Relaxed surfaces of Er4Os7Ge6 (Im-3m)

Miller indices refer to the conventional cell with roughly a = 8.3 Å. A slab's termination, or an adsorbate's site, needn't be the most stable one. Unless it was free, the lattice is the bulk crystal's, which may come from another functional.

A (111) slab (12 Er, 18 Ge and 21 Os atoms), relaxed in RPBE with the first 17 atoms held:
51
Lattice="11.8683 0 0 5.9342 10.2783 0 0 0 21.632" pbc="T T F"
Os 5.934 3.426 10.063
Ge 11.868 4.721 10.978
Ge 10.023 7.918 10.978
Ge 13.714 7.918 10.978
Er 0 0 11.274
Os 2.967 0 11.274
Er 5.934 0 11.274
Os 8.901 0 11.274
Os 1.484 2.57 11.274
Os 10.385 2.57 11.274
Er 2.967 5.139 11.274
Er 8.901 5.139 11.274
Os 4.451 7.709 11.274
Os 7.418 7.709 11.274
Ge 4.089 2.361 11.569
Ge 7.78 2.361 11.569
Ge 5.934 5.557 11.569
Er 11.868 6.852 7.543
Ge 5.934 1.176 8.528
Ge 3.986 4.551 8.528
Ge 7.883 4.551 8.528
Os 0 0 8.571
Er 2.982 1.722 8.925
Er 8.886 1.722 8.925
Ge 11.868 2.399 8.873
Os 10.437 4.605 8.904
Os 13.3 4.605 8.904
Os 9.207 6.736 8.904
Os 14.53 6.736 8.904
Er 5.934 6.835 8.925
Ge 8.012 9.079 8.873
Ge 15.725 9.079 8.873
Os 10.638 9.216 8.904
Os 13.098 9.216 8.904
Os 11.868 6.852 12.889
Ge 2.037 1.176 13.461
Ge 9.831 1.176 13.461
Ge 5.934 7.926 13.461
Er 11.868 3.443 13.582
Er 8.916 8.557 13.582
Er 14.821 8.557 13.582
Os 4.71 1.074 13.677
Os 7.158 1.074 13.677
Os 3.285 3.542 13.677
Os 8.583 3.542 13.677
Os 4.509 5.662 13.677
Os 7.359 5.662 13.677
Ge 9.914 5.724 14.047
Ge 13.823 5.724 14.047
Ge 11.868 9.109 14.047
Er 5.934 3.426 15.021

A (111) slab (12 Er, 18 Ge and 21 Os atoms), relaxed in RPBE with the first 18 atoms held:
51
Lattice="11.8683 0 0 5.9342 10.2783 0 0 0 21.632" pbc="T T F"
Er 11.868 6.852 6.293
Os 0 0 7.321
Ge 5.934 1.176 7.278
Ge 3.986 4.551 7.278
Ge 7.883 4.551 7.278
Ge 11.868 2.399 7.623
Ge 8.012 9.079 7.623
Ge 15.725 9.079 7.623
Er 2.982 1.722 7.675
Er 8.886 1.722 7.675
Os 10.437 4.605 7.654
Os 13.3 4.605 7.654
Os 9.207 6.736 7.654
Os 14.53 6.736 7.654
Er 5.934 6.835 7.675
Os 10.638 9.216 7.654
Os 13.098 9.216 7.654
Os 5.934 3.426 8.813
Ge 11.868 4.851 9.754
Ge 10.136 7.853 9.754
Ge 13.601 7.853 9.754
Er 5.934 0.002 10.04
Os 10.436 2.557 10.017
Os 13.301 2.557 10.017
Er 2.969 5.138 10.04
Er 8.899 5.138 10.04
Os 7.432 7.759 10.017
Os 16.305 7.759 10.017
Os 8.865 10.24 10.017
Os 14.872 10.24 10.017
Er 0 0 10.104
Ge 4.172 2.409 10.328
Ge 7.697 2.409 10.328
Ge 5.934 5.461 10.328
Os 11.868 6.852 11.598
Ge 2.051 1.184 12.188
Ge 9.818 1.184 12.188
Ge 5.934 7.91 12.188
Er 11.868 3.45 12.328
Er 8.922 8.553 12.328
Er 14.814 8.553 12.328
Os 4.703 1.071 12.422
Os 7.166 1.071 12.422
Os 3.279 3.537 12.422
Os 8.59 3.537 12.422
Os 4.51 5.67 12.422
Os 7.358 5.67 12.422
Ge 9.906 5.719 12.827
Ge 13.831 5.719 12.827
Ge 11.868 9.118 12.827
Er 5.934 3.426 13.752

A (111) slab with N added as an adsorbate (12 Er, 18 Ge, 1 N and 21 Os atoms), relaxed in RPBE with the first 33 atoms held:
52
Lattice="11.8683 0 0 5.9342 10.2783 0 0 0 21.632" pbc="T T F"
Er 5.934 3.426 5.361
Ge 9.914 5.724 6.335
Ge 13.823 5.724 6.335
Ge 11.868 9.109 6.335
Os 4.71 1.074 6.705
Os 7.158 1.074 6.705
Os 3.285 3.542 6.705
Os 8.583 3.542 6.705
Os 4.509 5.662 6.705
Os 7.359 5.662 6.705
Er 11.868 3.443 6.8
Er 8.916 8.557 6.8
Er 14.821 8.557 6.8
Ge 2.037 1.176 6.921
Ge 9.831 1.176 6.921
Ge 5.934 7.926 6.921
Os 11.868 6.852 7.493
Ge 4.089 2.361 8.813
Ge 7.78 2.361 8.813
Ge 5.934 5.557 8.813
Er 0 0 9.108
Os 2.967 0 9.108
Er 5.934 0 9.108
Os 8.901 0 9.108
Os 1.484 2.57 9.108
Os 10.385 2.57 9.108
Er 2.967 5.139 9.108
Er 8.901 5.139 9.108
Os 4.451 7.709 9.108
Os 7.418 7.709 9.108
Ge 11.868 4.721 9.404
Ge 10.023 7.918 9.404
Ge 13.714 7.918 9.404
Os 5.934 3.426 10.701
Ge 11.868 2.36 11.397
Ge 7.979 9.098 11.397
Ge 15.759 9.098 11.397
Er 2.956 1.706 11.464
Er 8.913 1.706 11.465
Os 10.437 4.602 11.482
Os 13.299 4.603 11.482
Os 9.204 6.737 11.482
Os 14.532 6.737 11.482
Er 5.934 6.865 11.464
Os 10.636 9.217 11.482
Os 13.101 9.217 11.482
Ge 5.935 1.165 11.879
Ge 3.975 4.557 11.879
Ge 7.893 4.556 11.879
Os 0.001 -0.001 12.382
Er 11.867 6.853 12.842
N 5.936 10.277 14.048

A (111) slab with N added as an adsorbate (12 Er, 18 Ge, 1 N and 21 Os atoms), relaxed in RPBE with the first 33 atoms held:
52
Lattice="11.8683 0 0 5.9342 10.2783 0 0 0 21.632" pbc="T T F"
Er 5.934 3.426 5.361
Ge 9.914 5.724 6.335
Ge 13.823 5.724 6.335
Ge 11.868 9.109 6.335
Os 4.71 1.074 6.705
Os 7.158 1.074 6.705
Os 3.285 3.542 6.705
Os 8.583 3.542 6.705
Os 4.509 5.662 6.705
Os 7.359 5.662 6.705
Er 11.868 3.443 6.8
Er 8.916 8.557 6.8
Er 14.821 8.557 6.8
Ge 2.037 1.176 6.921
Ge 9.831 1.176 6.921
Ge 5.934 7.926 6.921
Os 11.868 6.852 7.493
Ge 4.089 2.361 8.813
Ge 7.78 2.361 8.813
Ge 5.934 5.557 8.813
Er 0 0 9.108
Os 2.967 0 9.108
Er 5.934 0 9.108
Os 8.901 0 9.108
Os 1.484 2.57 9.108
Os 10.385 2.57 9.108
Er 2.967 5.139 9.108
Er 8.901 5.139 9.108
Os 4.451 7.709 9.108
Os 7.418 7.709 9.108
Ge 11.868 4.721 9.404
Ge 10.023 7.918 9.404
Ge 13.714 7.918 9.404
Os 5.908 3.441 10.671
Ge 7.792 9.206 11.225
Os 10.387 4.625 11.44
Os 13.056 9.248 11.44
Er 2.949 1.737 11.458
Er 8.852 1.741 11.463
Os 13.318 4.591 11.46
Os 14.551 6.727 11.46
Er 5.904 6.856 11.458
Ge 11.82 2.491 11.612
Os 9.152 6.841 11.643
Ge 15.621 9.074 11.613
Os 10.519 9.21 11.643
Os 11.693 0.101 11.809
Ge 5.904 1.159 11.854
Ge 3.974 4.558 11.902
Ge 7.883 4.585 11.854
Er 12 6.776 12.929
N 10.061 7.895 12.957

A (111) slab with N added as an adsorbate (12 Er, 18 Ge, 1 N and 21 Os atoms), relaxed in RPBE with the first 18 atoms held:
52
Lattice="11.8683 0 0 5.9342 10.2783 0 0 0 21.632" pbc="T T F"
Er 11.868 6.852 6.293
Os 0 0 7.321
Ge 5.934 1.176 7.278
Ge 3.986 4.551 7.278
Ge 7.883 4.551 7.278
Ge 11.868 2.399 7.623
Ge 8.012 9.079 7.623
Ge 15.725 9.079 7.623
Er 2.982 1.722 7.675
Er 8.886 1.722 7.675
Os 10.437 4.605 7.654
Os 13.3 4.605 7.654
Os 9.207 6.736 7.654
Os 14.53 6.736 7.654
Er 5.934 6.835 7.675
Os 10.638 9.216 7.654
Os 13.098 9.216 7.654
Os 5.934 3.426 8.813
Ge 13.595 7.849 9.75
Ge 11.883 4.87 9.759
Ge 10.158 7.856 9.759
Er 5.949 0.036 10.026
Os 10.448 2.573 10.01
Er 3.006 5.132 10.026
Os 7.453 7.761 10.01
Os 16.301 7.759 10.008
Os 14.871 10.238 10.008
Os 13.3 2.601 10.056
Er 8.912 5.144 10.051
Os 8.904 10.218 10.056
Er 17.795 10.272 10.061
Ge 7.696 2.42 10.34
Ge 5.943 5.455 10.339
Ge 4.121 2.379 10.367
Os 11.855 6.844 11.574
Ge 1.888 1.09 12.119
Ge 9.796 1.188 12.161
Ge 5.927 7.889 12.161
Er 14.804 8.547 12.323
Os 7.17 1.039 12.398
Os 8.629 3.549 12.409
Er 11.873 3.464 12.359
Os 4.485 5.688 12.398
Os 7.388 5.699 12.409
Er 8.936 8.551 12.36
Os 4.605 1.072 12.569
Os 3.232 3.452 12.569
Ge 9.919 5.727 12.85
Ge 13.853 5.719 12.789
Ge 11.879 9.137 12.788
Er 6.066 3.501 13.821
N 4.127 2.381 13.884

A (111) slab (12 Er, 18 Ge and 21 Os atoms), relaxed in RPBE with the first 33 atoms held:
51
Lattice="11.8683 0 0 5.9342 10.2783 0 0 0 21.632" pbc="T T F"
Er 5.934 3.426 5.361
Ge 9.914 5.724 6.335
Ge 13.823 5.724 6.335
Ge 11.868 9.109 6.335
Os 4.71 1.074 6.705
Os 7.158 1.074 6.705
Os 3.285 3.542 6.705
Os 8.583 3.542 6.705
Os 4.509 5.662 6.705
Os 7.359 5.662 6.705
Er 11.868 3.443 6.8
Er 8.916 8.557 6.8
Er 14.821 8.557 6.8
Ge 2.037 1.176 6.921
Ge 9.831 1.176 6.921
Ge 5.934 7.926 6.921
Os 11.868 6.852 7.493
Ge 4.089 2.361 8.813
Ge 7.78 2.361 8.813
Ge 5.934 5.557 8.813
Er 0 0 9.108
Os 2.967 0 9.108
Er 5.934 0 9.108
Os 8.901 0 9.108
Os 1.484 2.57 9.108
Os 10.385 2.57 9.108
Er 2.967 5.139 9.108
Er 8.901 5.139 9.108
Os 4.451 7.709 9.108
Os 7.418 7.709 9.108
Ge 11.868 4.721 9.404
Ge 10.023 7.918 9.404
Ge 13.714 7.918 9.404
Os 5.934 3.426 10.709
Er 2.99 1.726 11.448
Er 8.878 1.726 11.448
Ge 11.868 2.387 11.448
Er 5.934 6.826 11.448
Ge 8.001 9.085 11.448
Ge 15.735 9.085 11.448
Os 10.448 4.621 11.491
Os 13.288 4.621 11.491
Os 9.226 6.738 11.491
Os 14.511 6.738 11.491
Os 10.646 9.198 11.491
Os 13.091 9.198 11.491
Os 0 0 11.847
Ge 5.934 1.159 11.883
Ge 3.971 4.559 11.882
Ge 7.897 4.56 11.883
Er 11.868 6.852 12.878
